Relaxed structures from a DFT study of the reaction Pb (adatom) + Si (top layer) → Pb (top layer) + Si (adatom) (incorporation of an adatom) on clean Si(001)-2×1

They can include metastable forms and reference structures, such as a clean host or a free molecule. Learned potentials proposed many of the starting structures, and made any amorphous part.

A slab (H32PbSi112), relaxed in r2SCAN+rVV10 with the first 64 atoms held:
145
Lattice="15.3748 0 0 0 15.3748 0 0 0 25" pbc="T T F"
H 1.922 0.789 6
H 5.766 0.789 6
H 9.609 0.789 6
H 13.453 0.789 6
H 1.922 3.055 6
H 5.766 3.055 6
H 9.609 3.055 6
H 13.453 3.055 6
H 1.922 4.633 6
H 5.766 4.633 6
H 9.609 4.633 6
H 13.453 4.633 6
H 1.922 6.899 6
H 5.766 6.899 6
H 9.609 6.899 6
H 13.453 6.899 6
H 1.922 8.476 6
H 5.766 8.476 6
H 9.609 8.476 6
H 13.453 8.476 6
H 1.922 10.742 6
H 5.766 10.742 6
H 9.609 10.742 6
H 13.453 10.742 6
H 1.922 12.32 6
H 5.766 12.32 6
H 9.609 12.32 6
H 13.453 12.32 6
H 1.922 14.586 6
H 5.766 14.586 6
H 9.609 14.586 6
H 13.453 14.586 6
Si 1.922 1.922 6.968
Si 5.766 1.922 6.968
Si 9.609 1.922 6.968
Si 13.453 1.922 6.968
Si 1.922 5.766 6.968
Si 5.766 5.766 6.968
Si 9.609 5.766 6.968
Si 13.453 5.766 6.968
Si 1.922 9.609 6.968
Si 5.766 9.609 6.968
Si 9.609 9.609 6.968
Si 13.453 9.609 6.968
Si 1.922 13.453 6.968
Si 5.766 13.453 6.968
Si 9.609 13.453 6.968
Si 13.453 13.453 6.968
Si 0 1.922 8.327
Si 3.844 1.922 8.327
Si 7.687 1.922 8.327
Si 11.531 1.922 8.327
Si 0 5.766 8.327
Si 3.844 5.766 8.327
Si 7.687 5.766 8.327
Si 11.531 5.766 8.327
Si 0 9.609 8.327
Si 3.844 9.609 8.327
Si 7.687 9.609 8.327
Si 11.531 9.609 8.327
Si 0 13.453 8.327
Si 3.844 13.453 8.327
Si 7.687 13.453 8.327
Si 11.531 13.453 8.327
Si 3.848 0.004 9.676
Si 7.617 -0.001 9.684
Si 15.321 0.011 9.662
Si 3.902 3.841 9.674
Si 7.693 3.846 9.711
Si 11.576 3.846 9.705
Si 15.346 3.837 9.693
Si 3.868 7.686 9.68
Si 7.644 7.693 9.698
Si 11.554 7.69 9.688
Si 15.316 7.688 9.679
Si 0.005 11.523 9.659
Si 3.9 11.535 9.668
Si 7.673 11.524 9.689
Si 11.577 11.529 9.684
Si 11.531 15.37 9.691
Si 1.884 0.004 10.938
Si 1.949 3.838 10.936
Si 1.899 7.685 10.933
Si 1.955 11.534 10.937
Si 9.559 0.002 10.965
Si 9.651 3.85 11.032
Si 9.607 7.693 10.977
Si 9.631 11.517 10.979
Si 5.716 0.018 11.123
Si 13.443 0.031 11.095
Si 5.783 3.84 11.124
Si 5.74 7.685 11.138
Si 13.432 7.682 11.138
Si 5.776 11.545 11.114
Si 13.505 11.509 11.075
Si 13.466 3.812 11.159
Si 1.912 1.922 12.272
Si 9.628 1.895 12.341
Si 1.926 5.763 12.257
Si 1.928 9.607 12.254
Si 9.628 9.601 12.338
Si 9.525 13.44 12.299
Si 1.899 13.456 12.262
Si 9.6 5.813 12.358
Si 13.529 13.449 12.398
Si 5.754 1.93 12.541
Si 5.759 5.752 12.532
Si 13.474 5.751 12.533
Si 5.736 9.631 12.509
Si 13.489 9.624 12.522
Si 5.709 13.469 12.512
Si 13.416 1.889 12.595
Si 11.511 13.457 13.557
Si 0.093 1.802 13.806
Si 7.764 1.8 13.81
Si 3.732 2.032 13.802
Si 3.739 5.657 13.792
Si 11.489 5.673 13.837
Si 7.738 5.848 13.837
Si 0.118 5.864 13.79
Si 0.122 9.498 13.787
Si 7.737 9.595 13.772
Si 3.732 9.729 13.795
Si 11.511 9.706 13.84
Si 3.708 13.359 13.788
Si 0.077 13.56 13.793
Si 7.672 13.684 13.82
Si 11.394 1.844 13.908
Si 8.502 11.652 14.427
Si 2.83 0.011 14.534
Si 0.987 3.829 14.534
Si 8.64 3.822 14.491
Si 2.858 7.691 14.522
Si 0.977 11.538 14.521
Si 10.733 7.685 14.718
Si 10.791 11.68 15.013
Si 10.59 15.218 15.006
Si 10.854 3.803 15.176
Si 0.633 7.683 15.249
Si 8.211 0.032 15.323
Si 3.212 3.847 15.256
Si 3.201 11.545 15.253
Si 0.602 15.364 15.264
Pb 8.163 7.744 15.811
Si 11.997 13.545 15.902

A slab (H32PbSi112), relaxed in r2SCAN+rVV10 with the first 64 atoms held:
145
Lattice="15.3748 0 0 0 15.3748 0 0 0 25" pbc="T T F"
H 1.922 0.789 6
H 5.766 0.789 6
H 9.609 0.789 6
H 13.453 0.789 6
H 1.922 3.055 6
H 5.766 3.055 6
H 9.609 3.055 6
H 13.453 3.055 6
H 1.922 4.633 6
H 5.766 4.633 6
H 9.609 4.633 6
H 13.453 4.633 6
H 1.922 6.899 6
H 5.766 6.899 6
H 9.609 6.899 6
H 13.453 6.899 6
H 1.922 8.476 6
H 5.766 8.476 6
H 9.609 8.476 6
H 13.453 8.476 6
H 1.922 10.742 6
H 5.766 10.742 6
H 9.609 10.742 6
H 13.453 10.742 6
H 1.922 12.32 6
H 5.766 12.32 6
H 9.609 12.32 6
H 13.453 12.32 6
H 1.922 14.586 6
H 5.766 14.586 6
H 9.609 14.586 6
H 13.453 14.586 6
Si 1.922 1.922 6.968
Si 5.766 1.922 6.968
Si 9.609 1.922 6.968
Si 13.453 1.922 6.968
Si 1.922 5.766 6.968
Si 5.766 5.766 6.968
Si 9.609 5.766 6.968
Si 13.453 5.766 6.968
Si 1.922 9.609 6.968
Si 5.766 9.609 6.968
Si 9.609 9.609 6.968
Si 13.453 9.609 6.968
Si 1.922 13.453 6.968
Si 5.766 13.453 6.968
Si 9.609 13.453 6.968
Si 13.453 13.453 6.968
Si 0 1.922 8.327
Si 3.844 1.922 8.327
Si 7.687 1.922 8.327
Si 11.531 1.922 8.327
Si 0 5.766 8.327
Si 3.844 5.766 8.327
Si 7.687 5.766 8.327
Si 11.531 5.766 8.327
Si 0 9.609 8.327
Si 3.844 9.609 8.327
Si 7.687 9.609 8.327
Si 11.531 9.609 8.327
Si 0 13.453 8.327
Si 3.844 13.453 8.327
Si 7.687 13.453 8.327
Si 11.531 13.453 8.327
Si 7.669 0.001 9.679
Si 11.601 -0.001 9.678
Si 3.843 3.844 9.693
Si 7.636 3.847 9.69
Si 11.56 3.85 9.699
Si 15.322 3.845 9.688
Si 3.912 7.686 9.69
Si 7.678 7.683 9.683
Si 11.569 7.677 9.673
Si 15.366 7.69 9.686
Si 3.859 11.537 9.677
Si 7.638 11.53 9.684
Si 11.528 11.541 9.665
Si 15.323 11.533 9.672
Si 3.888 15.366 9.693
Si 15.359 15.368 9.69
Si 9.643 0.004 10.926
Si 1.899 11.513 10.945
Si 1.882 3.86 10.98
Si 9.593 3.859 10.965
Si 1.961 7.667 10.959
Si 9.63 7.682 10.963
Si 9.587 11.519 10.964
Si 1.936 15.349 10.98
Si 5.788 0.005 11.129
Si 13.485 0.009 11.144
Si 5.733 3.833 11.125
Si 5.812 7.671 11.14
Si 13.458 7.66 11.094
Si 5.74 11.539 11.117
Si 13.412 11.572 11.074
Si 13.449 3.864 11.157
Si 1.91 1.913 12.282
Si 9.623 1.917 12.261
Si 1.888 5.779 12.333
Si 9.614 5.775 12.322
Si 1.99 9.601 12.271
Si 9.627 9.596 12.308
Si 1.893 13.398 12.318
Si 9.616 13.463 12.256
Si 13.378 9.63 12.383
Si 5.756 1.916 12.544
Si 5.749 5.737 12.542
Si 5.803 9.62 12.507
Si 5.781 13.461 12.528
Si 13.432 13.452 12.541
Si 13.457 1.931 12.55
Si 13.488 5.788 12.578
Si 0.019 9.616 13.548
Si 3.726 1.83 13.801
Si 11.432 1.829 13.799
Si 0.096 2.048 13.82
Si 7.794 1.983 13.777
Si 7.761 5.507 13.775
Si 3.743 5.874 13.809
Si 11.473 5.917 13.839
Si 3.823 9.451 13.784
Si 11.49 9.497 13.815
Si 7.789 9.842 13.766
Si 7.802 13.382 13.784
Si 3.768 13.556 13.803
Si 11.42 13.578 13.798
Si 0.125 5.826 13.9
Si 0.047 13.338 13.856
Si 8.702 -0.001 14.516
Si 2.841 3.865 14.541
Si 10.567 3.872 14.52
Si 3.024 11.482 14.502
Si 10.565 11.53 14.506
Si 0.966 0.006 14.566
Pb 8.692 7.672 14.966
Si 0.918 7.837 14.983
Si 0.727 11.372 15.037
Si 8.34 3.76 15.229
Si 0.627 3.891 15.235
Si 8.34 11.596 15.23
Si 3.198 15.373 15.23
Si 10.921 0.014 15.276
Si 3.302 7.692 15.284
Si 11.393 7.719 15.42
Si 14.886 9.498 15.896
